Relaxed structures from a DFT study of these cases:
- an inhibitor layer of HCOOH (bound by HCOOH → CHO2* + ½ H2) on bare Ru(0001)
- a full inhibitor layer of HCOOH (bound by HCOOH → CHO2* + ½ H2) on bare Ru(0001)

They can include metastable forms and reference structures, such as a clean host or a free molecule. Learned potentials proposed many of the starting structures, and made any amorphous part.

A slab (C11H11O22Ru100), relaxed in r2SCAN+rVV10 with the first 50 atoms held:
144
Lattice="13.485 0 0 -6.7425 11.6784 0 0 0 22.5" pbc="T T F"
Ru 0 1.557 6
Ru 2.697 1.557 6
Ru 5.394 1.557 6
Ru 8.091 1.557 6
Ru 10.788 1.557 6
Ru -1.349 3.893 6
Ru 1.348 3.893 6
Ru 4.045 3.893 6
Ru 6.742 3.893 6
Ru 9.439 3.893 6
Ru -2.697 6.229 6
Ru 0 6.229 6
Ru 2.697 6.229 6
Ru 5.394 6.229 6
Ru 8.091 6.229 6
Ru -4.046 8.564 6
Ru -1.349 8.564 6
Ru 1.348 8.564 6
Ru 4.045 8.564 6
Ru 6.742 8.564 6
Ru -5.394 10.9 6
Ru -2.697 10.9 6
Ru 0 10.9 6
Ru 2.697 10.9 6
Ru 5.394 10.9 6
Ru 1.348 0.779 8.126
Ru 4.045 0.779 8.126
Ru 6.742 0.779 8.126
Ru 9.439 0.779 8.126
Ru 12.136 0.779 8.126
Ru 0 3.114 8.126
Ru 2.697 3.114 8.126
Ru 5.394 3.114 8.126
Ru 8.091 3.114 8.126
Ru 10.788 3.114 8.126
Ru -1.349 5.45 8.126
Ru 1.348 5.45 8.126
Ru 4.045 5.45 8.126
Ru 6.742 5.45 8.126
Ru 9.439 5.45 8.126
Ru -2.697 7.786 8.126
Ru 0 7.786 8.126
Ru 2.697 7.786 8.126
Ru 5.394 7.786 8.126
Ru 8.091 7.786 8.126
Ru -4.046 10.121 8.126
Ru -1.349 10.121 8.126
Ru 1.348 10.121 8.126
Ru 4.045 10.121 8.126
Ru 6.742 10.121 8.126
Ru 5.402 6.223 10.247
Ru -1.349 8.56 10.246
Ru 1.35 8.566 10.239
Ru 0.005 1.559 10.261
Ru 2.698 1.554 10.252
Ru 5.39 1.559 10.252
Ru 8.083 1.56 10.26
Ru 10.789 1.562 10.258
Ru -1.348 3.89 10.26
Ru 1.346 3.894 10.267
Ru 4.045 3.89 10.251
Ru 6.74 3.89 10.261
Ru 9.438 3.889 10.263
Ru -2.693 6.225 10.258
Ru 0.003 6.227 10.258
Ru 2.702 6.224 10.253
Ru 8.095 6.23 10.258
Ru -4.05 8.567 10.255
Ru 4.044 8.568 10.251
Ru 6.74 8.563 10.256
Ru -5.394 10.896 10.259
Ru -2.7 10.904 10.251
Ru 0.007 10.896 10.25
Ru 2.693 10.908 10.254
Ru 5.394 10.904 10.26
Ru 2.687 7.791 12.247
Ru -1.348 10.123 12.246
Ru 1.352 0.737 12.301
Ru 6.725 0.73 12.295
Ru 4.049 0.766 12.272
Ru 9.456 0.792 12.299
Ru 12.109 0.794 12.301
Ru 0.021 3.115 12.312
Ru 2.684 3.087 12.303
Ru 5.396 3.098 12.3
Ru 8.055 3.104 12.31
Ru 10.784 3.145 12.303
Ru 4.053 5.447 12.284
Ru 9.462 5.434 12.299
Ru -1.307 5.475 12.302
Ru 1.399 5.473 12.301
Ru 6.754 5.475 12.296
Ru -2.715 7.803 12.292
Ru 0 7.79 12.287
Ru 5.354 7.801 12.288
Ru 8.072 7.773 12.297
Ru -4.009 10.113 12.298
Ru 1.337 10.12 12.292
Ru 4.036 10.099 12.289
Ru 6.755 10.128 12.297
O 6.66 0.398 14.38
O 1.273 0.507 14.37
O 9.634 0.799 14.367
O 11.886 0.814 14.369
O 2.489 2.976 14.372
O 0.235 3.106 14.374
O 5.552 3.056 14.358
O 7.807 3.052 14.382
O 10.723 3.358 14.366
O 9.586 5.295 14.371
O 3.96 5.49 14.356
O -1.116 5.69 14.367
O 1.72 5.666 14.388
O 6.815 5.675 14.358
O 7.946 7.619 14.366
O -0.078 7.691 14.36
O 5.147 7.948 14.37
O -2.792 7.979 14.377
O 4.011 9.884 14.37
O -3.75 10.01 14.387
O 1.176 10.208 14.368
O 6.863 10.256 14.375
C 10.76 0.807 14.925
C 1.355 2.987 14.924
C 6.673 3.045 14.925
C 10.169 4.332 14.928
C 2.855 5.584 14.93
C -0.602 6.693 14.919
C 7.369 6.651 14.919
C 4.603 8.929 14.93
C -3.271 8.989 14.942
C 0.559 11.14 14.932
C -6.057 11.229 14.932
H 10.759 0.806 16.023
H 1.352 2.907 16.02
H 6.658 3.026 16.023
H 10.194 4.342 16.025
H 2.873 5.606 16.029
H -0.606 6.697 16.017
H 7.347 6.659 16.017
H 4.625 8.942 16.029
H -3.255 8.992 16.041
H 0.554 11.132 16.031
H -6.07 11.242 16.03
